Relaxed structures from a DFT study of these cases:
- N on O's site near the interface of amorphous HfO2 on amorphous InGaZn4O7
- N on O's site with added H near the interface of amorphous HfO2 on amorphous InGaZn4O7

They can include metastable forms and reference structures, such as a clean host or a free molecule. Learned potentials proposed many of the starting structures, and made any amorphous part.

A periodic cell (Ga11Hf40In11NO156Zn44, charge +3, net moment 2 μB), relaxed in HSE06:
263
Lattice="11 0 0 0 11 0 0 0 26.5684" pbc="T T T"
O 4.352 8.546 0.207
O 10.932 7.108 0.602
In 1.464 2.481 0.819
O 2.816 6.447 0.849
O 6.772 8.881 0.931
O 9.688 9.503 0.861
Zn 0.177 10.745 1.001
Zn 7.382 7.033 1.081
Zn 5.896 1.733 1.383
O 1.099 4.411 1.42
O 6.226 5.502 1.351
Zn 2.816 8.386 1.461
In 7.938 10.463 1.56
O 5.142 10.912 1.558
O 1.814 9.954 1.711
O 10.878 1.509 1.98
Zn 4.52 6.023 1.989
Zn 10.166 8.045 2.135
Zn 3.325 0.062 2.229
O 7.793 1.322 2.403
O 2.612 1.917 2.515
O 5.432 3.204 2.546
Zn 5.505 9.075 2.481
O 8.915 3.968 2.628
Zn 1.801 5.625 2.629
Zn 6.958 4.303 2.718
Ga 9.322 2.213 2.763
O 8.587 7.081 2.811
O 4.217 7.728 2.942
Zn 1.003 1.668 3.638
O 3.465 5.281 3.609
O 7.061 9.801 3.57
In 3.829 3.127 3.776
O 0.385 6.211 3.905
In 9.278 5.465 3.996
O 10.3 9.019 3.982
O 4.012 10.627 4.088
Zn 8.181 8.427 4.26
Zn 5.878 0.157 4.379
O 10.075 1.778 4.483
O 7.301 4.939 4.646
Ga 3.679 6.973 4.658
O 2.224 8.316 4.679
Ga 0.459 7.847 4.828
Zn 10.271 10.819 4.845
O 5.248 2.084 4.986
O 1.935 3.063 5.032
O 1.294 0.223 5.137
Ga 2.767 10.006 5.204
Zn 1.182 4.891 5.415
Zn 6.546 3.406 5.492
O 5.157 7.386 5.683
O 10.22 4.649 5.833
O 8.416 7.34 5.882
O 2.576 6.059 6.107
Zn 6.619 6.166 6.107
Zn 9.677 2.761 6.174
O 9.001 10.537 6.243
Ga 1.599 1.716 6.275
O 6.065 10.805 6.386
O 0.118 7.643 6.632
Zn 4.909 1.405 6.73
O 7.822 2.411 6.773
Zn 5.371 8.95 6.808
O 5.457 4.535 6.852
Ga 7.678 0.526 7.015
Zn 9.294 8.857 7.042
O 3.279 9.442 6.956
O 3.064 1.144 7.17
In 9.585 6.14 7.245
O 0.228 2.139 7.416
Zn 2.059 7.585 7.387
Zn 3.801 5.306 7.456
O 0.439 10.225 7.732
O 7.71 5.51 7.988
O 6.213 8.342 8.447
Ga 2.931 10.676 8.364
O 5.261 2.112 8.503
In 6.603 3.735 8.473
N 1.1 9.495 8.475
O 3.376 6.959 8.732
O 7.596 0.324 8.811
Zn 0.75 3.912 8.786
O 2.666 4.193 8.803
O 10.776 5.542 8.777
O 9.136 8.351 8.87
Ga 0.235 1.202 9.195
Zn 3.383 2.454 9.209
O 2.029 0.9 9.518
In 6.884 6.59 9.594
Zn 4.558 8.326 9.699
O 4.207 10.31 9.658
Zn 5.715 0.742 9.776
O 10.722 2.768 9.926
In 7.531 9.479 9.918
O 5.41 5.039 9.988
O 10.118 0.102 10.145
In 10.62 9.087 10.247
Zn 8.312 1.446 10.447
O 7.392 3.217 10.433
In 3.352 5.627 10.398
Ga 10.357 6.025 10.483
O 8.519 6.206 10.899
O 0.532 7.381 10.851
O 4.124 2.108 11.006
O 6.25 8.085 10.957
O 6.908 0.159 11.183
Zn 5.591 3.476 11.388
O 3.739 7.448 11.514
In 3.382 0.058 11.592
O 8.928 9.09 11.552
Zn 8.503 4.361 11.655
Zn 10.832 2.755 11.842
O 10.542 4.715 11.769
O 1.594 10.036 11.891
Zn 1.985 8.145 12.037
O 2.558 4.714 12.058
O 9.135 1.726 12.314
Zn 9.496 10.816 12.267
Zn 2.816 2.75 12.439
Zn 8.292 7.509 12.556
Ga 5.166 8.062 12.62
O 4.78 9.87 12.643
O 1.074 1.949 13.01
Zn 6.428 10.888 13.037
O 5.171 4.051 13.2
Zn 0.399 5.638 13.25
O 6.545 7.062 13.411
O 3.75 1.059 13.456
O 8.223 4.182 13.562
O 1.448 7.242 13.649
Zn 1.077 10.971 13.724
Zn 3.478 5.044 13.779
O 6.59 1.697 13.87
Ga 8.309 2.364 13.911
O 9.597 6.733 13.872
O 10.235 10.072 13.877
Zn 6.52 5.14 13.975
Zn 10.764 8.234 14.338
O 7.21 9.609 14.295
O 2.956 3.241 14.465
O 4.512 8.177 14.604
Zn 4.08 10.332 14.62
Hf 4.835 2.287 14.734
O 10.911 4.34 14.702
O 2.201 9.79 14.893
Hf 1.124 2.756 15.04
O 9.335 1.577 15.209
Hf 9.258 5.337 15.409
Hf 2.567 7.766 15.38
Hf 8.772 10.359 15.402
O 3.044 5.805 15.497
Hf 6.528 7.885 15.523
O 0.997 0.916 15.628
O 7.263 5.94 15.628
O 4.779 0.707 16.017
O 5.079 3.828 16.067
O 0.638 7.876 16.102
O 8.495 8.364 16.118
O 8.192 3.806 16.238
O 7.564 0.47 16.576
O 10.309 9.989 16.594
O 1.81 3.371 16.854
Hf 1.347 10.325 16.897
O 5.358 6.577 17.014
O 5.849 9.121 16.973
Hf 8.739 2.107 17.235
Hf 3.359 4.69 17.201
O 9.799 6.046 17.199
O 2.91 8.775 17.153
Hf 6.57 4.723 17.394
Hf 10.135 8.053 17.48
Hf 5.851 0.078 17.68
O 1.955 0.744 18.102
O 10.221 3.514 18.082
Hf 4.47 7.927 18.184
O 10.133 1.023 18.303
O 7.221 2.851 18.323
O 2.986 6.27 18.418
Hf 0.888 2.327 18.537
O 4.867 4.263 18.53
O 0.375 9.386 18.622
O 7.639 5.814 18.772
O 8.767 8.646 18.934
O 7.457 0.251 19.035
O 4.733 9.874 18.96
O 5.084 1.478 19.23
O 2.299 3.818 19.246
Hf 9.507 5.094 19.221
O 0.311 6.876 19.381
Hf 9.328 10.601 19.572
O 5.588 7.418 19.863
Hf 4.159 3.213 20.112
Hf 1.815 5.666 20.159
Hf 7.161 1.952 20.319
Hf 7.631 7.672 20.298
O 8.611 3.602 20.391
Hf 1.032 8.741 20.387
O 0.594 1.985 20.527
O 2.371 10.287 20.549
Hf 4.329 10.94 20.559
O 10.905 4.671 20.752
O 2.673 7.54 20.794
O 8.938 1.087 20.864
O 8.946 6.381 20.944
O 5.872 3.386 21.123
O 10.836 10.299 21.05
O 3.301 1.639 21.17
O 3.551 4.97 21.246
O 8.308 9.483 21.301
O 6.122 0.484 21.452
Hf 9.968 2.697 21.574
Hf 4.663 7.337 21.708
Hf 1.557 0.686 21.816
O 4.672 9.402 21.906
O 10.913 7.939 22.094
O 6.68 7.942 22.183
O 1.361 5.872 22.39
Hf 10.181 5.853 22.472
O 7.82 2.481 22.699
O 5.718 5.851 22.72
Hf 6.54 9.998 22.727
Hf 9.83 9.82 22.833
O 10.82 1.101 22.945
O 1.709 3.216 22.979
Hf 6.512 4.021 22.978
O 1.634 9.677 22.971
O 10.261 3.888 23.195
Hf 2.933 4.632 23.186
O 8.248 5.442 23.447
O 3.549 7.199 23.429
Hf 1.531 7.689 23.432
O 4.597 3.429 23.644
O 8.236 10.816 23.595
O 2.369 0.944 23.752
O 8.811 8.21 23.801
Hf 7.072 7.026 24.11
O 5.686 0.529 24.257
Hf 0.495 2.417 24.469
O 10.972 6.678 24.532
O 6.009 8.835 24.535
Hf 7.722 1.46 24.648
O 10.775 9.62 24.712
Hf 4.034 1.826 24.845
Zn 9.075 4.079 24.873
Hf 1.823 10.392 24.938
O 7.133 3.525 24.98
O 2.491 5.58 24.98
O 9.505 2.028 25.114
O 5.559 6.097 25.335
O 2.131 8.374 25.281
Hf 3.853 7.101 25.519
O 2.352 2.846 25.574
Hf 9.836 8.064 25.621
O 10.911 4.059 25.695
O 3.626 10.958 25.774
O 8.204 6.932 25.908
O 0.819 0.818 26.032
Hf 5.512 10.125 26.067
Zn 5.867 4.348 26.27
Hf 0.963 5.598 26.315
O 7.195 0.381 26.361
O 5.044 2.565 26.387

A periodic cell (Ga11Hf40In11NO156Zn44, charge +2, net moment 1 μB), relaxed in HSE06:
263
Lattice="11 0 0 0 11 0 0 0 26.5684" pbc="T T T"
O 4.362 8.557 0.198
O 10.933 7.118 0.596
In 1.46 2.488 0.825
O 2.833 6.453 0.817
O 6.775 8.903 0.932
O 9.688 9.515 0.857
Zn 0.174 10.756 1.015
Zn 7.38 7.042 1.102
O 6.212 5.497 1.336
Zn 5.885 1.753 1.41
O 1.121 4.425 1.419
Zn 2.837 8.379 1.481
In 7.943 10.486 1.568
O 5.15 10.928 1.554
O 1.834 9.961 1.657
O 10.869 1.537 1.989
Zn 4.495 5.994 1.985
Zn 10.125 8.026 2.131
Zn 3.325 0.072 2.22
O 7.809 1.373 2.363
O 2.603 1.922 2.521
Zn 5.52 9.077 2.491
O 5.402 3.209 2.572
O 8.919 4.042 2.707
Zn 6.947 4.306 2.716
Zn 1.722 5.593 2.713
Ga 9.32 2.284 2.777
O 8.535 7.122 2.796
O 4.239 7.717 2.932
O 3.436 5.288 3.605
O 7.067 9.838 3.579
Zn 0.993 1.714 3.655
In 3.8 3.135 3.805
O 0.338 6.228 3.944
O 10.303 9.045 3.949
In 9.151 5.559 4.147
O 3.997 10.593 4.062
Zn 8.201 8.488 4.322
Zn 5.838 0.144 4.396
O 10.06 1.818 4.492
O 7.167 4.864 4.639
O 2.225 8.314 4.621
Ga 3.671 6.968 4.654
Ga 0.454 7.875 4.813
Zn 10.254 10.858 4.769
O 5.171 2.033 5.015
O 1.283 0.224 5.118
O 1.919 3.069 5.056
Ga 2.755 9.998 5.2
Zn 6.482 3.339 5.507
Zn 1.106 4.904 5.5
O 8.461 7.1 5.665
O 5.148 7.357 5.691
O 10.183 4.715 5.935
O 2.549 6.069 6.116
Zn 6.58 6.1 6.107
Zn 9.655 2.833 6.194
O 8.976 10.494 6.154
Ga 1.573 1.694 6.293
O 6.042 10.782 6.394
O 0.179 7.801 6.643
Zn 4.85 1.352 6.773
O 7.795 2.382 6.766
Zn 5.355 8.92 6.825
O 5.381 4.473 6.883
O 3.285 9.408 6.925
Ga 7.675 0.489 6.969
O 3.008 1.087 7.215
In 9.516 6.372 7.34
Zn 9.87 9.261 7.264
O 0.223 2.213 7.409
Zn 2.125 7.66 7.364
Zn 3.737 5.282 7.483
O 0.412 10.459 7.893
O 7.629 5.538 7.979
Ga 2.839 10.622 8.421
O 5.242 2.069 8.541
In 6.577 3.709 8.468
O 6.227 8.329 8.461
Zn 0.623 3.855 8.723
O 3.374 6.971 8.748
N 1.174 9.638 8.671
O 7.659 0.26 8.766
O 10.717 5.534 8.767
O 9.26 8.286 8.792
O 2.579 4.2 8.852
Ga 0.233 1.115 9.196
Zn 3.361 2.468 9.245
O 2.041 0.986 9.637
In 6.798 6.537 9.628
Zn 5.771 0.637 9.707
Zn 4.562 8.341 9.713
O 4.204 10.314 9.66
O 10.579 2.677 9.878
In 7.624 9.408 9.876
O 5.335 5.01 10.015
O 10.111 0.052 10.236
In 10.767 9.037 10.271
Zn 8.362 1.434 10.404
O 7.371 3.192 10.419
In 3.266 5.632 10.41
Ga 10.338 5.987 10.486
O 8.489 6.162 10.883
O 0.57 7.268 10.927
O 6.265 8.08 10.963
O 6.96 0.106 11.137
O 4.08 2.177 11.066
Zn 5.581 3.46 11.387
O 3.75 7.429 11.523
O 8.984 8.994 11.503
In 3.353 0.101 11.568
Zn 8.5 4.315 11.64
O 10.525 4.649 11.746
Zn 10.801 2.681 11.793
O 1.593 10.002 11.895
O 2.462 4.786 12.143
Zn 2.018 8.128 12.08
Zn 9.494 10.762 12.217
O 9.109 1.691 12.32
Zn 2.774 2.784 12.44
Zn 8.292 7.466 12.532
Ga 5.173 8.07 12.611
O 4.765 9.877 12.611
O 1.058 1.94 12.997
Zn 6.429 10.878 12.981
Zn 0.591 5.529 13.138
O 5.167 4.062 13.205
O 6.536 7.058 13.412
O 3.728 1.038 13.475
O 8.221 4.164 13.557
O 1.454 7.224 13.679
Zn 1.065 10.95 13.714
O 6.573 1.684 13.845
Zn 3.52 5.045 13.82
Ga 8.297 2.343 13.895
O 9.566 6.725 13.869
O 10.225 10.047 13.858
Zn 6.532 5.136 13.969
Zn 10.758 8.19 14.301
O 7.193 9.612 14.276
O 2.951 3.236 14.453
O 4.504 8.18 14.597
Zn 4.08 10.328 14.596
Hf 4.826 2.27 14.724
O 10.95 4.345 14.665
O 2.205 9.787 14.896
Hf 1.121 2.742 15.029
O 9.332 1.575 15.2
Hf 9.284 5.323 15.359
Hf 2.568 7.766 15.391
Hf 8.761 10.363 15.372
O 3.046 5.805 15.524
Hf 6.527 7.877 15.51
O 0.98 0.899 15.612
O 7.276 5.935 15.62
O 4.777 0.71 16.022
O 5.073 3.819 16.064
O 0.634 7.936 16.104
O 8.476 8.379 16.11
O 8.202 3.803 16.231
O 7.556 0.477 16.556
O 10.272 10.013 16.602
O 1.817 3.348 16.844
Hf 1.322 10.308 16.877
O 5.376 6.581 17.008
O 5.842 9.122 16.958
Hf 8.741 2.103 17.224
Hf 3.364 4.669 17.21
O 9.815 6.052 17.159
O 2.906 8.767 17.169
Hf 6.586 4.724 17.376
Hf 10.102 8.061 17.452
Hf 5.855 0.075 17.668
O 1.942 0.724 18.088
O 10.237 3.519 18.067
Hf 4.479 7.926 18.18
O 10.137 1.035 18.306
O 7.227 2.85 18.315
O 2.999 6.26 18.419
Hf 0.893 2.316 18.529
O 4.884 4.262 18.53
O 0.342 9.386 18.622
O 7.66 5.809 18.756
O 8.755 8.644 18.926
O 7.472 0.255 19.02
O 4.749 9.869 18.961
O 5.089 1.476 19.223
O 2.316 3.812 19.23
Hf 9.529 5.097 19.202
O 0.319 6.864 19.381
Hf 9.34 10.596 19.562
O 5.601 7.415 19.859
Hf 4.174 3.211 20.109
Hf 1.829 5.664 20.151
Hf 7.178 1.954 20.308
Hf 7.641 7.671 20.3
O 8.629 3.601 20.374
Hf 1.036 8.737 20.374
O 0.61 1.984 20.525
O 2.379 10.282 20.543
Hf 4.339 10.939 20.554
O 10.918 4.665 20.744
O 2.686 7.543 20.779
O 8.951 1.085 20.856
O 8.958 6.378 20.939
O 10.85 10.302 21.048
O 5.886 3.383 21.119
O 3.312 1.636 21.171
O 3.562 4.968 21.237
O 8.325 9.482 21.293
O 6.135 0.484 21.44
Hf 9.979 2.699 21.568
Hf 4.672 7.345 21.702
Hf 1.566 0.68 21.816
O 4.68 9.409 21.906
O 10.926 7.946 22.086
O 6.688 7.952 22.181
O 1.372 5.879 22.379
Hf 10.196 5.855 22.465
O 7.839 2.492 22.688
O 5.734 5.854 22.699
Hf 6.551 10.007 22.728
Hf 9.842 9.825 22.831
O 10.832 1.11 22.939
O 1.729 3.23 22.987
Hf 6.527 4.027 22.973
O 1.646 9.686 22.977
O 10.277 3.895 23.188
Hf 2.953 4.648 23.183
O 8.262 5.451 23.447
O 3.557 7.192 23.419
Hf 1.54 7.694 23.43
O 4.612 3.438 23.642
O 8.249 10.829 23.581
O 2.367 0.954 23.758
O 8.819 8.222 23.797
Hf 7.081 7.035 24.11
O 5.701 0.541 24.244
Hf 0.515 2.423 24.469
O 10.978 6.69 24.525
O 6.024 8.847 24.529
Hf 7.735 1.465 24.649
O 10.783 9.627 24.71
Hf 4.046 1.834 24.846
Zn 9.097 4.084 24.868
O 7.15 3.532 24.972
O 2.492 5.588 24.967
Hf 1.832 10.398 24.951
O 9.52 2.04 25.106
O 5.565 6.101 25.314
O 2.144 8.379 25.273
Hf 3.859 7.106 25.524
O 2.37 2.845 25.587
Hf 9.838 8.076 25.624
O 10.935 4.066 25.695
O 3.642 10.967 25.765
O 8.198 6.954 25.911
O 0.821 0.826 26.036
Hf 5.528 10.131 26.072
O 7.221 0.371 26.342
Zn 5.883 4.356 26.263
Hf 0.982 5.615 26.324
O 5.071 2.565 26.382

A periodic cell (Ga11Hf40In11NO156Zn44, charge +2, net moment 1 μB), relaxed in HSE06:
263
Lattice="11 0 0 0 11 0 0 0 26.5684" pbc="T T T"
O 4.36 8.555 0.195
O 10.927 7.118 0.593
In 1.468 2.488 0.821
O 2.829 6.458 0.818
O 6.771 8.909 0.932
O 9.688 9.518 0.854
Zn 0.173 10.761 1.015
Zn 7.385 7.051 1.109
O 6.213 5.507 1.334
Zn 5.888 1.749 1.398
O 1.127 4.425 1.415
Zn 2.835 8.386 1.475
In 7.944 10.489 1.569
O 5.143 10.928 1.552
O 1.829 9.964 1.665
O 10.872 1.544 1.98
Zn 4.503 6.017 1.989
Zn 10.133 8.035 2.135
Zn 3.324 0.072 2.228
O 7.813 1.379 2.353
O 2.604 1.921 2.517
Zn 5.524 9.085 2.498
O 5.406 3.208 2.555
O 8.918 4.049 2.701
Zn 6.947 4.307 2.709
Zn 1.738 5.606 2.697
Ga 9.322 2.29 2.769
O 8.535 7.146 2.799
O 4.231 7.736 2.938
Zn 0.991 1.721 3.65
O 3.449 5.304 3.601
O 7.065 9.851 3.579
In 3.808 3.147 3.79
O 0.35 6.252 3.917
O 10.316 9.062 3.948
In 9.143 5.579 4.134
O 3.996 10.614 4.076
Zn 5.842 0.157 4.402
Zn 8.218 8.527 4.353
O 10.064 1.819 4.482
O 7.159 4.875 4.628
Ga 3.67 6.98 4.663
O 2.233 8.335 4.658
Ga 0.461 7.885 4.809
Zn 10.254 10.868 4.793
O 5.179 2.046 5.01
O 1.937 3.1 5.016
O 1.288 0.245 5.157
Ga 2.76 10.021 5.219
Zn 6.495 3.349 5.505
Zn 1.104 4.929 5.482
O 8.443 7.107 5.665
O 5.143 7.374 5.704
O 10.178 4.741 5.899
O 2.55 6.079 6.117
Zn 6.583 6.115 6.101
O 8.937 10.44 6.125
Zn 9.666 2.855 6.18
Ga 1.597 1.756 6.277
O 6.042 10.798 6.408
O 0.17 7.773 6.632
Zn 4.865 1.379 6.772
O 7.809 2.38 6.756
Zn 5.371 8.935 6.831
O 5.389 4.476 6.886
Ga 7.691 0.484 6.969
O 3.293 9.463 6.958
O 3.014 1.16 7.241
In 9.525 6.381 7.326
Zn 9.926 9.287 7.288
O 0.243 2.294 7.353
Zn 2.103 7.675 7.388
Zn 3.743 5.293 7.476
O 7.643 5.54 7.976
N 0.379 10.421 8.04
Ga 2.89 10.671 8.423
O 5.273 2.063 8.548
In 6.595 3.713 8.465
O 6.258 8.331 8.456
O 1.273 9.561 8.635
Zn 0.624 3.828 8.694
O 10.709 5.502 8.749
O 3.385 6.973 8.744
O 7.715 0.262 8.771
O 9.301 8.293 8.833
O 2.59 4.197 8.855
Ga 0.294 1.038 9.214
Zn 3.393 2.482 9.254
In 6.816 6.532 9.627
Zn 5.796 0.641 9.724
O 2.116 0.942 9.687
Zn 4.58 8.328 9.703
O 4.235 10.299 9.657
O 10.625 2.606 9.859
In 7.64 9.4 9.876
O 5.352 5.007 10.015
O 10.158 0.026 10.336
Zn 8.391 1.441 10.392
O 7.393 3.195 10.415
In 3.278 5.62 10.403
In 10.757 9.048 10.371
Ga 10.346 5.982 10.46
O 8.504 6.159 10.885
O 0.597 7.27 10.866
O 6.264 8.071 10.958
O 6.986 0.101 11.141
O 4.11 2.181 11.071
Zn 5.602 3.464 11.389
O 3.76 7.405 11.526
O 8.955 8.984 11.546
In 3.342 0.09 11.556
Zn 8.516 4.313 11.646
O 10.541 4.636 11.718
Zn 10.813 2.66 11.776
O 1.579 9.961 11.877
O 2.463 4.777 12.139
Zn 2.037 8.097 12.079
O 9.105 1.71 12.322
Zn 9.432 10.769 12.257
Zn 2.786 2.776 12.434
Zn 8.283 7.443 12.544
Ga 5.177 8.064 12.605
O 4.761 9.868 12.597
O 1.067 1.923 12.988
Zn 6.418 10.875 12.98
Zn 0.596 5.502 13.132
O 5.169 4.057 13.207
O 6.53 7.052 13.418
O 3.728 1.024 13.466
O 8.221 4.168 13.56
O 1.44 7.209 13.671
Zn 1.052 10.938 13.704
O 6.571 1.68 13.845
Zn 3.522 5.039 13.815
Ga 8.293 2.347 13.901
O 9.566 6.712 13.871
O 10.215 10.041 13.868
Zn 6.528 5.13 13.98
Zn 10.75 8.181 14.304
O 7.181 9.613 14.283
O 2.951 3.227 14.447
O 4.498 8.181 14.596
Zn 4.072 10.319 14.59
Hf 4.823 2.263 14.722
O 10.946 4.33 14.657
O 2.194 9.777 14.881
Hf 1.121 2.73 15.021
O 9.325 1.568 15.202
Hf 9.283 5.314 15.36
Hf 2.562 7.76 15.384
Hf 8.753 10.356 15.381
O 3.042 5.799 15.517
Hf 6.522 7.874 15.513
O 0.974 0.89 15.607
O 7.275 5.933 15.626
O 4.769 0.702 16.02
O 5.07 3.811 16.062
O 0.629 7.931 16.102
O 8.472 8.372 16.112
O 8.195 3.796 16.227
O 7.548 0.474 16.561
O 10.266 10.007 16.61
O 1.813 3.341 16.837
Hf 1.318 10.302 16.873
O 5.368 6.577 17.005
O 5.839 9.117 16.964
Hf 8.735 2.1 17.225
Hf 3.359 4.665 17.206
O 9.813 6.045 17.158
O 2.904 8.763 17.158
Hf 6.582 4.72 17.377
Hf 10.102 8.053 17.457
Hf 5.846 0.072 17.669
O 1.936 0.719 18.083
O 10.232 3.515 18.065
Hf 4.472 7.922 18.178
O 10.131 1.032 18.306
O 7.223 2.85 18.317
O 2.99 6.257 18.413
Hf 0.888 2.312 18.525
O 4.878 4.261 18.527
O 0.348 9.377 18.62
O 7.656 5.808 18.754
O 8.754 8.641 18.927
O 7.464 0.254 19.022
O 4.737 9.866 18.959
O 5.082 1.474 19.221
O 2.309 3.81 19.224
Hf 9.526 5.095 19.201
O 0.308 6.858 19.376
Hf 9.332 10.595 19.562
O 5.595 7.413 19.857
Hf 4.168 3.21 20.107
Hf 1.822 5.661 20.148
Hf 7.173 1.953 20.31
Hf 7.635 7.668 20.299
O 8.625 3.6 20.374
Hf 1.033 8.737 20.375
O 0.605 1.982 20.521
O 2.373 10.282 20.542
Hf 4.333 10.939 20.553
O 10.914 4.663 20.743
O 2.681 7.539 20.771
O 8.946 1.085 20.856
O 8.951 6.375 20.939
O 10.844 10.3 21.045
O 5.88 3.384 21.117
O 3.306 1.636 21.167
O 3.552 4.962 21.236
O 8.317 9.482 21.292
O 6.129 0.484 21.439
Hf 9.976 2.699 21.565
Hf 4.666 7.345 21.702
Hf 1.561 0.681 21.815
O 4.675 9.408 21.904
O 10.92 7.944 22.084
O 6.682 7.951 22.179
O 1.366 5.879 22.378
Hf 10.188 5.855 22.466
O 7.829 2.491 22.685
O 5.726 5.854 22.696
Hf 6.546 10.006 22.726
Hf 9.837 9.824 22.83
O 10.826 1.108 22.938
O 1.717 3.225 22.98
Hf 6.519 4.027 22.972
O 1.639 9.682 22.974
O 10.268 3.894 23.187
Hf 2.941 4.641 23.181
O 8.255 5.452 23.447
O 3.55 7.199 23.418
Hf 1.532 7.692 23.432
O 4.603 3.436 23.637
O 8.244 10.829 23.581
O 2.366 0.95 23.752
O 8.814 8.222 23.795
Hf 7.075 7.036 24.11
O 5.696 0.541 24.242
Hf 0.506 2.422 24.469
O 10.97 6.689 24.523
O 6.021 8.848 24.528
Hf 7.728 1.466 24.647
O 10.779 9.627 24.707
Hf 4.043 1.832 24.842
Zn 9.089 4.085 24.868
Hf 1.828 10.397 24.946
O 7.143 3.532 24.971
O 2.483 5.59 24.963
O 9.513 2.039 25.104
O 5.558 6.099 25.31
O 2.136 8.379 25.274
Hf 3.854 7.106 25.521
O 2.364 2.848 25.577
Hf 9.833 8.078 25.625
O 10.927 4.067 25.693
O 3.637 10.966 25.763
O 8.191 6.958 25.911
O 0.819 0.827 26.03
Hf 5.523 10.13 26.073
O 7.213 0.376 26.343
Zn 5.877 4.358 26.266
Hf 0.975 5.615 26.323
O 5.063 2.567 26.376
